Relaxed structures: R-3m YOF(0001) on R-3m Ba3V2O8(0001)

7 cells of YOF(0001) on 3 of Ba3V2O8(0001), with [5-4-10] along [10-10]; the film is strained by −0.6% and −0.6% in the plane and +0.7% along its normal. The learned potential PET-MAD placed the film on the substrate, for up to three pairs of terminations. DFT then relaxed up to 6 Å on each side of the interface, with the rest of the substrate held and the rest of the film rigid, and the same atoms of each slab alone.

The interface (27 Ba, 42 F, 114 O, 18 V and 42 Y atoms), relaxed in r2SCAN+rVV10:
243
Lattice="0 9.9606 0 -8.6261 -4.9803 0 0 0 53.76" pbc="T T F"
Ba -5.745 -0.002 7.057
Ba -8.62 4.979 7.057
Ba -2.87 4.979 7.057
O -7.123 -2.504 7.519
O -2.897 0.064 7.505
O -7.234 2.442 7.515
O -1.483 2.442 7.515
O -4.248 2.477 7.519
O -5.773 5.044 7.505
O -0.022 5.044 7.505
O -4.359 7.423 7.515
O -1.373 7.457 7.519
V -2.875 1.658 8.106
V -5.75 6.638 8.106
V 0.001 6.638 8.106
O -5.752 -0.006 9.523
O -2.876 4.974 9.523
O -0.001 9.954 9.523
Ba -8.625 -1.654 9.596
Ba -2.874 -1.654 9.596
Ba -5.75 3.327 9.596
O -8.625 1.642 9.818
O -2.874 1.642 9.818
O -5.749 6.622 9.818
V -5.751 0 11.233
V 0 0 11.233
V -2.876 4.98 11.233
O -7.15 -0.808 11.8
O -4.352 -0.808 11.8
O -1.399 -0.808 11.8
O -5.751 1.616 11.8
O 0 1.615 11.8
O -7.227 4.173 11.8
O -4.274 4.173 11.8
O -1.476 4.173 11.8
O -2.875 6.596 11.8
Ba -5.751 -3.32 12.374
Ba -2.875 1.66 12.374
Ba 0 6.64 12.374
Ba -2.875 -1.66 14.006
Ba -5.751 3.32 14.006
Ba 0 3.32 14.006
O -7.227 -4.173 14.58
O -5.751 -1.615 14.58
O -7.15 0.808 14.58
O -4.352 0.808 14.58
O -1.399 0.808 14.58
O -2.875 3.365 14.58
O -4.274 5.788 14.58
O -1.476 5.788 14.58
O 0 8.345 14.58
V -5.751 0 15.164
V 0 0 15.164
V -2.875 4.98 15.164
O -2.875 -1.66 16.609
O -5.751 3.32 16.609
O 0 3.32 16.609
Ba -5.751 -3.32 16.738
Ba -2.875 1.66 16.738
Ba 0 6.64 16.738
O -5.751 0 16.867
O 0 0 16.867
O -2.875 4.98 16.867
V -2.875 -1.66 18.312
V -5.751 3.32 18.312
V 0 3.32 18.312
O -7.227 -2.468 18.895
O -4.274 -2.468 18.895
O -2.875 -0.045 18.895
O -7.15 2.512 18.895
O -4.352 2.512 18.895
O -1.399 2.512 18.895
O -5.751 4.936 18.895
O 0 4.936 18.895
O -1.476 7.493 18.895
Ba -5.751 0 19.47
Ba 0 0 19.47
Ba -2.875 4.98 19.47
Ba -5.751 -3.32 21.101
Ba -2.875 1.66 21.101
Ba 0 6.64 21.101
O -7.227 -0.852 21.676
O -4.274 -0.852 21.676
O -1.476 -0.852 21.676
O -5.751 1.705 21.676
O 0 1.705 21.676
O -7.15 4.128 21.676
O -4.352 4.128 21.676
O -1.399 4.128 21.676
O -2.875 6.685 21.676
V -8.625 -1.661 22.239
V -2.875 -1.658 22.241
V -5.753 3.32 22.24
O -5.825 -3.312 23.706
O -2.844 1.573 23.702
O -8.578 1.737 23.706
Ba -5.748 -0.001 23.892
O -5.745 3.322 23.948
O -0.002 3.325 23.947
Ba -2.88 4.987 23.852
O -2.878 8.293 23.949
Ba -0.001 9.958 23.895
V -5.762 -3.327 25.416
V -2.863 1.651 25.411
V -0.001 6.657 25.416
O -2.844 3.273 25.939
O -1.414 5.862 25.947
O -5.712 -1.733 26.028
O -7.272 0.833 26.024
O -4.268 0.9 26.026
O -4.371 5.805 25.955
O -1.486 0.878 26.061
O -7.125 5.833 26.062
O -0.015 8.234 26.071
Ba -5.71 3.334 26.406
Ba -0.034 3.348 26.403
Ba -2.882 8.261 26.411
F -8.22 -2.712 28.981
F -2.121 -0.734 28.981
F -3.323 2.88 29.044
F -6.881 3.561 28.982
F -0.784 5.697 29.046
F -4.485 6.491 29.042
F -5.739 0.044 29.133
Y -1.647 1.461 30.047
Y -6.555 5.746 30.044
Y -0.392 7.855 30.046
Y -4.128 -1.386 30.133
Y -7.782 -0.64 30.13
Y -5.309 2.151 30.134
Y -2.864 5.021 30.06
O -8.615 -4.94 30.587
O -6.175 -2.109 30.685
O -3.661 0.739 30.689
O -7.385 1.493 30.687
O -1.23 3.585 30.654
O -4.925 4.325 30.655
O -2.438 7.154 30.657
O -1.619 1.457 32.33
O -2.864 5.021 32.336
O -6.574 5.725 32.329
O -0.4 7.882 32.33
O -4.106 -1.392 32.367
O -7.799 -0.658 32.365
O -5.316 2.174 32.367
Y -8.615 -4.939 32.889
Y -6.164 -2.105 32.931
Y -3.67 0.747 32.933
Y -7.387 1.481 32.931
Y -1.23 3.592 32.906
Y -4.919 4.322 32.907
Y -2.444 7.151 32.907
F -8.207 -2.808 33.973
F -2.039 -0.671 33.973
F -5.74 0.041 33.979
F -3.265 2.886 33.972
F -6.974 3.603 33.973
F -0.815 5.742 33.972
F -4.514 6.436 33.972
F -8.615 -4.939 35.334
F -6.151 -2.093 35.334
F -3.686 0.753 35.334
F -7.383 1.464 35.334
F -1.222 3.598 35.334
F -4.918 4.31 35.334
F -2.454 7.156 35.334
Y -8.204 -2.805 36.392
Y -2.043 -0.671 36.392
Y -5.74 0.041 36.392
Y -3.275 2.887 36.392
Y -6.972 3.598 36.392
Y -0.811 5.732 36.392
Y -4.508 6.444 36.392
O -4.097 -1.382 36.957
O -7.794 -0.671 36.957
O -1.633 1.464 36.957
O -5.329 2.175 36.957
O -2.865 5.021 36.957
O -6.562 5.733 36.957
O -0.4 7.867 36.957
O -8.204 -2.805 38.675
O -2.043 -0.67 38.675
O -5.74 0.041 38.675
O -3.275 2.887 38.675
O -6.972 3.598 38.675
O -0.811 5.733 38.675
O -4.508 6.444 38.675
Y -4.097 -1.382 39.24
Y -7.794 -0.671 39.24
Y -1.632 1.464 39.24
Y -5.329 2.175 39.24
Y -2.864 5.021 39.24
Y -6.561 5.732 39.24
Y -0.4 7.867 39.24
F -8.616 -4.939 40.298
F -6.151 -2.093 40.298
F -3.687 0.753 40.298
F -7.383 1.464 40.298
F -1.222 3.598 40.298
F -4.919 4.31 40.298
F -2.454 7.156 40.298
F -4.097 -1.382 41.653
F -7.794 -0.67 41.653
F -1.632 1.464 41.653
F -5.329 2.175 41.653
F -2.865 5.021 41.653
F -6.561 5.733 41.653
F -0.4 7.867 41.653
Y -8.616 -4.939 42.721
Y -6.151 -2.093 42.721
Y -3.687 0.753 42.721
Y -7.383 1.464 42.721
Y -1.222 3.599 42.721
Y -4.919 4.31 42.721
Y -2.454 7.156 42.721
O -8.204 -2.804 43.291
O -2.043 -0.67 43.291
O -5.74 0.042 43.291
O -3.275 2.887 43.291
O -6.972 3.599 43.291
O -0.81 5.733 43.291
O -4.507 6.445 43.291
O -8.614 -4.939 44.977
O -6.15 -2.093 44.977
O -3.685 0.753 44.977
O -7.382 1.465 44.977
O -1.22 3.599 44.977
O -4.917 4.31 44.977
O -2.453 7.156 44.977
Y -8.204 -2.805 45.556
Y -2.042 -0.671 45.556
Y -5.739 0.041 45.556
Y -3.275 2.886 45.556
Y -6.972 3.598 45.556
Y -0.81 5.732 45.556
Y -4.507 6.444 45.556
F -4.096 -1.377 46.629
F -7.793 -0.666 46.629
F -1.631 1.469 46.629
F -5.328 2.18 46.629
F -2.863 5.026 46.629
F -6.56 5.737 46.629
F -0.399 7.872 46.629

The strained slab of R-3m YOF(0001) alone (42 F, 42 O and 42 Y atoms), relaxed in r2SCAN+rVV10:
126
Lattice="0 9.9606 0 -8.6261 -4.9803 0 0 0 30.72" pbc="T T F"
F -8.206 -2.802 6.56
F -2.043 -0.667 6.56
F -5.741 0.044 6.56
F -3.276 2.89 6.56
F -6.974 3.602 6.561
F -0.812 5.736 6.56
F -4.509 6.448 6.561
Y -4.098 -1.379 7.635
Y -7.795 -0.667 7.635
Y -1.633 1.467 7.635
Y -5.331 2.179 7.635
Y -2.866 5.024 7.635
Y -6.563 5.736 7.635
Y -0.402 7.87 7.635
O -8.616 -4.936 8.209
O -6.152 -2.09 8.209
O -3.687 0.756 8.208
O -7.384 1.467 8.209
O -1.223 3.601 8.208
O -4.92 4.313 8.209
O -2.455 7.159 8.208
O -4.098 -1.379 9.894
O -7.795 -0.667 9.894
O -1.634 1.467 9.894
O -5.331 2.179 9.894
O -2.866 5.025 9.894
O -6.563 5.736 9.894
O -0.401 7.87 9.894
Y -8.617 -4.936 10.465
Y -6.153 -2.09 10.465
Y -3.688 0.756 10.465
Y -7.385 1.467 10.465
Y -1.223 3.602 10.465
Y -4.92 4.313 10.465
Y -2.455 7.159 10.465
F -8.206 -2.801 11.523
F -2.045 -0.667 11.523
F -5.742 0.044 11.523
F -3.277 2.89 11.523
F -6.974 3.602 11.523
F -0.812 5.736 11.523
F -4.509 6.448 11.523
F -8.617 -4.937 12.89
F -6.152 -2.091 12.89
F -3.687 0.755 12.89
F -7.384 1.466 12.89
F -1.223 3.601 12.89
F -4.92 4.312 12.89
F -2.455 7.158 12.89
Y -8.206 -2.803 13.948
Y -2.044 -0.668 13.948
Y -5.741 0.043 13.948
Y -3.277 2.889 13.948
Y -6.973 3.6 13.948
Y -0.812 5.735 13.948
Y -4.509 6.446 13.948
O -4.098 -1.38 14.513
O -7.795 -0.668 14.513
O -1.634 1.466 14.513
O -5.331 2.178 14.513
O -2.866 5.023 14.513
O -6.563 5.735 14.513
O -0.402 7.869 14.513
O -8.206 -2.803 16.231
O -2.044 -0.668 16.231
O -5.741 0.043 16.231
O -3.277 2.889 16.231
O -6.974 3.601 16.231
O -0.812 5.735 16.231
O -4.509 6.447 16.231
Y -4.098 -1.38 16.796
Y -7.795 -0.668 16.796
Y -1.633 1.466 16.796
Y -5.33 2.177 16.796
Y -2.866 5.023 16.796
Y -6.563 5.735 16.796
Y -0.401 7.869 16.796
F -8.617 -4.937 17.854
F -6.152 -2.091 17.854
F -3.688 0.755 17.854
F -7.385 1.466 17.854
F -1.223 3.601 17.854
F -4.92 4.312 17.854
F -2.455 7.158 17.854
F -4.098 -1.38 19.209
F -7.795 -0.668 19.209
F -1.634 1.466 19.209
F -5.33 2.178 19.209
F -2.866 5.024 19.209
F -6.563 5.735 19.209
F -0.401 7.87 19.209
Y -8.617 -4.937 20.277
Y -6.153 -2.091 20.277
Y -3.688 0.755 20.277
Y -7.385 1.467 20.277
Y -1.223 3.601 20.277
Y -4.92 4.312 20.277
Y -2.456 7.158 20.277
O -8.206 -2.802 20.847
O -2.044 -0.668 20.847
O -5.741 0.044 20.847
O -3.276 2.89 20.847
O -6.973 3.601 20.847
O -0.812 5.736 20.847
O -4.509 6.447 20.847
O -8.616 -4.936 22.533
O -6.151 -2.091 22.533
O -3.686 0.755 22.533
O -7.383 1.467 22.533
O -1.222 3.601 22.533
O -4.919 4.313 22.533
O -2.454 7.159 22.533
Y -8.205 -2.803 23.112
Y -2.044 -0.669 23.112
Y -5.741 0.043 23.112
Y -3.276 2.889 23.112
Y -6.973 3.6 23.112
Y -0.811 5.735 23.112
Y -4.508 6.446 23.112
F -4.097 -1.375 24.185
F -7.794 -0.663 24.185
F -1.632 1.471 24.185
F -5.329 2.182 24.185
F -2.865 5.028 24.185
F -6.562 5.74 24.185
F -0.4 7.874 24.185
